Relaxed structures: Pm-3m CsAu(110) on P21/m HfS3(001)

3 cells of CsAu(110) on 4 of HfS3(001), with [1-11] along [010]; the film is strained by −1.2% and −1.5% in the plane and +0.9% along its normal. The learned potential PET-MAD placed the film on the substrate, for up to three pairs of terminations. DFT then relaxed up to 6 Å on each side of the interface, with the rest of the substrate held and the rest of the film rigid, and the same atoms of each slab alone.

The interface (24 Au, 24 Cs, 24 Hf and 72 S atoms), relaxed in r2SCAN+rVV10:
144
Lattice="7.1818 0 0 0 10.1914 0 0 0 61.44" pbc="T T F"
S 0.893 1.917 6.702
S 4.484 1.917 6.702
S 0.899 4.937 6.692
S 4.49 4.937 6.692
S 0.893 7.012 6.702
S 4.484 7.012 6.702
S 0.899 10.032 6.692
S 4.49 10.032 6.692
Hf 2.691 0.877 8.251
Hf 6.282 0.877 8.251
Hf 2.691 5.973 8.251
Hf 6.282 5.973 8.251
S 2.692 3.425 9.152
S 6.283 3.425 9.152
S 2.692 8.521 9.152
S 6.283 8.521 9.152
S 0.897 0.874 10.1
S 4.488 0.874 10.1
S 0.897 5.97 10.1
S 4.488 5.97 10.1
Hf 0.898 3.423 10.997
Hf 4.489 3.423 10.997
Hf 0.898 8.519 10.997
Hf 4.489 8.519 10.997
S 2.693 2.38 12.542
S 6.284 2.38 12.542
S 2.693 7.475 12.542
S 6.284 7.475 12.542
S 2.693 4.452 12.558
S 6.284 4.452 12.558
S 2.693 9.548 12.558
S 6.284 9.548 12.558
S 0.898 1.025 15.6
S 4.489 1.025 15.6
S 0.898 3.098 15.615
S 4.489 3.098 15.615
S 0.898 6.12 15.6
S 4.489 6.12 15.6
S 0.898 8.193 15.615
S 4.489 8.193 15.615
Hf 2.693 2.054 17.161
Hf 6.284 2.054 17.161
Hf 2.693 7.149 17.161
Hf 6.284 7.149 17.161
S 2.693 4.603 18.062
S 6.284 4.603 18.062
S 2.693 9.698 18.062
S 6.284 9.698 18.062
S 0.898 2.053 19.014
S 4.489 2.053 19.014
S 0.898 7.149 19.014
S 4.489 7.149 19.014
Hf 0.898 4.602 19.915
Hf 4.489 4.602 19.915
Hf 0.898 9.698 19.915
Hf 4.489 9.698 19.915
S 2.693 0.535 21.476
S 6.284 0.535 21.476
S 2.693 3.558 21.461
S 6.284 3.558 21.461
S 2.693 5.631 21.476
S 6.284 5.631 21.476
S 2.693 8.654 21.461
S 6.284 8.654 21.461
S 0.898 2.203 24.519
S 4.489 2.203 24.519
S 0.898 4.276 24.534
S 4.489 4.276 24.534
S 0.898 7.299 24.519
S 4.489 7.299 24.519
S 0.898 9.372 24.534
S 4.489 9.372 24.534
Hf 2.693 3.232 26.079
Hf 6.284 3.232 26.079
Hf 2.693 8.328 26.079
Hf 6.284 8.328 26.079
S 2.702 0.687 26.982
S 6.289 0.688 26.993
S 2.688 5.778 26.993
S 6.275 5.78 26.983
S 0.898 3.233 27.942
S 4.489 3.233 27.944
S 0.898 8.328 27.934
S 4.489 8.328 27.938
Hf 0.924 0.685 28.842
Hf 4.487 0.689 28.849
Hf 0.873 5.781 28.842
Hf 4.49 5.777 28.85
S 2.699 1.736 30.412
S 6.291 1.694 30.445
S 6.281 4.728 30.411
S 2.688 4.771 30.444
S 6.269 6.806 30.425
S 2.661 6.855 30.356
S 2.708 9.85 30.423
S 6.315 9.8 30.353
Cs 0.929 3.24 33.518
Au 4.518 3.236 33.647
Au 7.106 6.73 33.638
Au 1.975 9.947 33.643
Cs 3.492 6.62 33.737
Cs 5.588 10.052 33.753
Cs 3.308 1.548 36.628
Au 6.927 1.548 36.609
Au 2.152 4.923 36.599
Cs 5.767 4.926 36.623
Cs 0.952 8.331 36.675
Au 4.543 8.33 36.703
Cs 0.944 3.239 39.63
Au 4.535 3.239 39.63
Cs 3.338 6.636 39.63
Au 6.929 6.636 39.63
Au 2.141 10.033 39.63
Cs 5.732 10.033 39.63
Cs 3.338 1.54 42.633
Au 6.929 1.54 42.633
Au 2.141 4.937 42.633
Cs 5.732 4.937 42.633
Cs 0.944 8.334 42.633
Au 4.535 8.334 42.633
Cs 0.944 3.239 45.636
Au 4.535 3.239 45.636
Cs 3.338 6.636 45.636
Au 6.929 6.636 45.636
Au 2.141 10.033 45.636
Cs 5.732 10.033 45.636
Cs 3.338 1.54 48.639
Au 6.929 1.54 48.639
Au 2.141 4.937 48.639
Cs 5.732 4.937 48.639
Cs 0.944 8.334 48.639
Au 4.535 8.334 48.639
Cs 0.943 3.236 51.584
Cs 3.337 6.633 51.584
Cs 5.731 10.03 51.584
Au 4.539 3.24 51.675
Au 6.933 6.638 51.675
Au 2.145 10.035 51.675
Au 6.924 1.543 54.466
Au 2.136 4.941 54.466
Au 4.53 8.338 54.466
Cs 3.338 1.54 54.676
Cs 5.732 4.938 54.676
Cs 0.944 8.335 54.676

The strained slab of Pm-3m CsAu(110) alone (24 Au and 24 Cs atoms), relaxed in r2SCAN+rVV10:
48
Lattice="7.1818 0 0 0 10.1914 0 0 0 34.56" pbc="T T F"
Cs 0.946 3.233 6.72
Cs 3.36 6.639 6.777
Cs 5.712 10.023 6.792
Au 4.533 3.236 6.953
Au 6.945 6.639 6.964
Au 2.119 10.022 6.961
Au 6.935 1.546 9.743
Au 2.137 4.921 9.736
Au 4.535 8.327 9.78
Cs 3.338 1.535 9.85
Cs 5.737 4.93 9.851
Cs 0.948 8.327 9.863
Cs 0.941 3.235 12.793
Au 4.532 3.235 12.793
Cs 3.335 6.632 12.793
Au 6.926 6.632 12.793
Au 2.138 10.03 12.793
Cs 5.729 10.03 12.793
Cs 3.335 1.537 15.796
Au 6.926 1.537 15.796
Au 2.138 4.934 15.796
Cs 5.729 4.934 15.796
Cs 0.941 8.331 15.796
Au 4.532 8.331 15.796
Cs 0.941 3.235 18.799
Au 4.532 3.235 18.799
Cs 3.335 6.632 18.799
Au 6.926 6.632 18.799
Au 2.138 10.03 18.799
Cs 5.729 10.03 18.799
Cs 3.335 1.537 21.802
Au 6.926 1.537 21.802
Au 2.138 4.934 21.802
Cs 5.729 4.934 21.802
Cs 0.941 8.331 21.802
Au 4.532 8.331 21.802
Cs 0.94 3.232 24.748
Cs 3.334 6.63 24.748
Cs 5.728 10.027 24.748
Au 4.535 3.237 24.839
Au 6.929 6.634 24.839
Au 2.142 10.031 24.839
Au 6.921 1.54 27.63
Au 2.133 4.937 27.63
Au 4.527 8.334 27.63
Cs 3.335 1.537 27.84
Cs 5.729 4.934 27.84
Cs 0.941 8.332 27.84
